Relaxed structures: Fm-3m Rb2PtCl6(111) on Fm-3m Tl2PtCl6(111)

1 cell of Rb2PtCl6(111) on 1 of Tl2PtCl6(111), with [01-1] along [10-1]; the film is strained by −1.4% and −1.4% in the plane and +1.1% along its normal. The learned potential PET-MAD placed the film on the substrate, for up to three pairs of terminations. DFT then relaxed up to 6 Å on each side of the interface, with the rest of the substrate held and the rest of the film rigid, and the same atoms of each slab alone.

The interface (48 Cl, 8 Pt, 8 Rb and 8 Tl atoms), relaxed in r2SCAN+rVV10:
72
Lattice="6.8572 0 0 -3.4286 5.9385 0 0 0 56" pbc="T T F"
Cl 1.657 0.954 6.74
Cl 5.207 0.952 6.739
Cl 3.431 4.026 6.744
Tl 0.015 3.957 6.84
Pt -3.427 5.936 8.075
Cl -0.006 1.898 9.438
Cl -1.787 4.986 9.443
Cl 1.783 4.987 9.435
Tl 3.428 1.979 9.494
Tl 0 0 12.318
Cl 3.429 0.079 12.374
Cl 1.783 2.93 12.374
Cl 5.074 2.93 12.374
Pt 3.429 1.98 13.717
Cl 1.783 1.029 15.061
Cl 5.074 1.029 15.061
Cl 3.429 3.88 15.061
Tl 0 3.959 15.117
Tl 3.429 1.98 17.917
Cl 0 2.059 17.973
Cl -1.646 4.909 17.973
Cl 1.646 4.909 17.973
Pt 0 3.959 19.316
Tl 0 0 20.716
Cl -1.646 3.009 20.66
Cl 1.646 3.009 20.66
Cl 0 5.859 20.66
Tl 0.004 3.962 23.533
Cl 1.644 0.951 23.596
Cl 5.213 0.953 23.597
Cl 3.431 4.041 23.599
Pt 0 0.003 24.942
Cl -0.003 1.906 26.283
Cl -1.782 4.99 26.286
Cl 1.78 4.991 26.285
Tl 3.427 1.983 26.364
Rb 0.001 0.007 29.189
Cl 3.428 0.091 29.274
Cl 1.788 2.934 29.272
Cl 5.069 2.932 29.272
Pt 3.428 1.987 30.628
Cl 1.784 1.04 31.982
Cl 5.071 1.037 31.982
Cl 3.429 3.884 31.981
Rb 0.001 3.968 32.078
Rb 3.43 1.989 34.906
Cl -0.006 2.07 34.997
Cl -1.641 4.926 34.999
Cl 1.648 4.91 34.997
Pt 0 3.968 36.352
Cl -1.646 3.025 37.707
Cl 1.639 3.007 37.703
Cl 0.01 5.869 37.705
Rb 0 0.007 37.797
Rb 0.002 3.968 40.645
Cl 1.648 0.951 40.736
Cl 5.216 0.967 40.738
Cl 3.423 4.049 40.736
Pt 0 0.009 42.09
Cl 0.01 1.91 43.444
Cl -1.79 4.986 43.441
Cl 1.783 5.005 43.446
Rb 3.428 1.987 43.535
Rb 0.002 0.011 46.376
Cl 3.427 0.1 46.495
Cl 1.795 2.938 46.493
Cl 5.069 2.93 46.492
Pt 3.432 1.992 47.868
Rb 0.007 3.973 49.136
Cl 1.78 1.044 49.216
Cl 5.078 1.036 49.217
Cl 3.438 3.897 49.215

The strained slab of Fm-3m Rb2PtCl6(111) alone (24 Cl, 4 Pt and 8 Rb atoms), relaxed in r2SCAN+rVV10:
36
Lattice="6.8572 0 0 -3.4286 5.9385 0 0 0 33.6" pbc="T T F"
Cl 3.432 0.09 6.835
Cl 1.784 2.946 6.838
Cl 5.082 2.944 6.836
Rb 0.006 0.012 6.898
Pt 3.434 1.992 8.176
Cl 1.796 1.047 9.546
Cl 5.071 1.045 9.544
Cl 3.435 3.882 9.547
Rb 0.005 3.971 9.645
Rb 3.431 1.991 12.486
Cl -0.005 2.072 12.577
Cl -1.64 4.928 12.579
Cl 1.649 4.912 12.577
Pt 0.001 3.971 13.931
Cl -1.645 3.028 15.287
Cl 1.64 3.009 15.282
Cl 0.011 5.871 15.284
Rb 0.001 0.01 15.377
Rb 0.003 3.97 18.224
Cl 1.649 0.953 18.316
Cl 5.217 0.969 18.318
Cl 3.424 4.052 18.316
Pt 0.001 0.012 19.67
Cl 0.011 1.912 21.023
Cl -1.789 4.989 21.021
Cl 1.784 5.007 21.026
Rb 3.429 1.989 21.115
Rb 0.003 0.013 23.955
Cl 3.428 0.102 24.075
Cl 1.796 2.941 24.073
Cl 5.07 2.933 24.072
Pt 3.433 1.994 25.448
Rb 0.008 3.975 26.716
Cl 1.781 1.046 26.796
Cl 5.079 1.038 26.797
Cl 3.439 3.9 26.795
